Relaxed crystal structures

Nb3MoSe8 (Pm), relaxed in optB86b-vdW:
{"group": "Pm", "cell": {"a": 5.92, "b": 3.416, "c": 12.819, "beta": 98.85}, "sites": [["Nb", "1a", 0, 0, 0], ["Nb", "1a", 0.4962, 0, 0.4993], ["Nb", "1b", 0.5021, 0.5, -0.0002], ["Mo", "1b", 0.0054, 0.5, 0.4991], ["Se", "1a", 0.2894, 0, 0.866], ["Se", "1a", 0.3785, 0, 0.1331], ["Se", "1a", 0.7955, 0, 0.3698], ["Se", "1a", 0.8817, 0, 0.6281], ["Se", "1b", 0.2867, 0.5, 0.3662], ["Se", "1b", 0.3749, 0.5, 0.6317], ["Se", "1b", 0.7897, 0.5, 0.8653], ["Se", "1b", 0.8789, 0.5, 0.1337]]}

Nb3WSe8 (Pm), relaxed in optB86b-vdW:
{"group": "Pm", "cell": {"a": 5.912, "b": 3.414, "c": 12.885, "beta": 98.84}, "sites": [["Nb", "1a", 0, 0, 0], ["Nb", "1a", 0.4903, 0, 0.4995], ["Nb", "1b", 0.5017, 0.5, -0.0002], ["W", "1b", 0.0098, 0.5, 0.4994], ["Se", "1a", 0.2892, 0, 0.8666], ["Se", "1a", 0.3785, 0, 0.1325], ["Se", "1a", 0.7944, 0, 0.3712], ["Se", "1a", 0.88, 0, 0.6271], ["Se", "1b", 0.2852, 0.5, 0.3653], ["Se", "1b", 0.3747, 0.5, 0.6329], ["Se", "1b", 0.7895, 0.5, 0.866], ["Se", "1b", 0.8787, 0.5, 0.133]]}

Nb3MoS8 (Pm), relaxed in optB86b-vdW:
{"group": "Pm", "cell": {"a": 5.704, "b": 3.289, "c": 12.2, "beta": 99}, "sites": [["Nb", "1a", 0, 0, 0], ["Nb", "1a", 0.4957, 0, 0.4992], ["Nb", "1b", 0.5007, 0.5, -0.0003], ["Mo", "1b", 0.0022, 0.5, 0.499], ["S", "1a", 0.2893, 0, 0.8686], ["S", "1a", 0.3771, 0, 0.1305], ["S", "1a", 0.7953, 0, 0.372], ["S", "1a", 0.8803, 0, 0.6257], ["S", "1b", 0.2847, 0.5, 0.3693], ["S", "1b", 0.3713, 0.5, 0.6282], ["S", "1b", 0.7896, 0.5, 0.8684], ["S", "1b", 0.8772, 0.5, 0.1308]]}

Nb3MoTe8 (Pm), relaxed in optB86b-vdW:
{"group": "Pm", "cell": {"a": 6.312, "b": 3.641, "c": 13.756, "beta": 98.57}, "sites": [["Nb", "1a", 0, 0, 0], ["Nb", "1a", 0.5004, 0, 0.4992], ["Nb", "1b", 0.5254, 0.5, -0.0006], ["Mo", "1b", 0.0252, 0.5, 0.4987], ["Te", "1a", 0.3015, 0, 0.8674], ["Te", "1a", 0.3876, 0, 0.1314], ["Te", "1a", 0.8072, 0, 0.3705], ["Te", "1a", 0.8911, 0, 0.6269], ["Te", "1b", 0.2991, 0.5, 0.362], ["Te", "1b", 0.3867, 0.5, 0.6355], ["Te", "1b", 0.8019, 0.5, 0.8602], ["Te", "1b", 0.8915, 0.5, 0.1384]]}

Ta3MoSe8 (Pm), relaxed in optB86b-vdW:
{"group": "Pm", "cell": {"a": 5.918, "b": 3.413, "c": 12.931, "beta": 98.73}, "sites": [["Ta", "1a", 0, 0, 0], ["Ta", "1a", 0.4981, 0, 0.4988], ["Ta", "1b", 0.5018, 0.5, -0.0001], ["Mo", "1b", 0.0019, 0.5, 0.4986], ["Se", "1a", 0.2902, 0, 0.8676], ["Se", "1a", 0.3779, 0, 0.1318], ["Se", "1a", 0.7944, 0, 0.3698], ["Se", "1a", 0.88, 0, 0.6272], ["Se", "1b", 0.2875, 0.5, 0.3676], ["Se", "1b", 0.374, 0.5, 0.6293], ["Se", "1b", 0.7903, 0.5, 0.867], ["Se", "1b", 0.8782, 0.5, 0.1323]]}

NbMoSe4 (Cm), relaxed in optB86b-vdW:
{"group": "Cm", "cell": {"a": 11.729, "b": 6.765, "c": 6.618, "beta": 107.34}, "sites": [["Mo", "2a", 0.01, 0, 0], ["Mo", "2a", 0.505, 0, 0.0002], ["Nb", "4b", 0.7528, 0.2562, -0.0003], ["Se", "2a", 0.2167, 0, 0.2738], ["Se", "2a", 0.1246, 0, 0.7275], ["Se", "2a", 0.7146, 0, 0.2647], ["Se", "2a", 0.6258, 0, 0.7364], ["Se", "4b", 0.9679, 0.2483, 0.2607], ["Se", "4b", 0.8802, 0.2482, 0.7396]]}
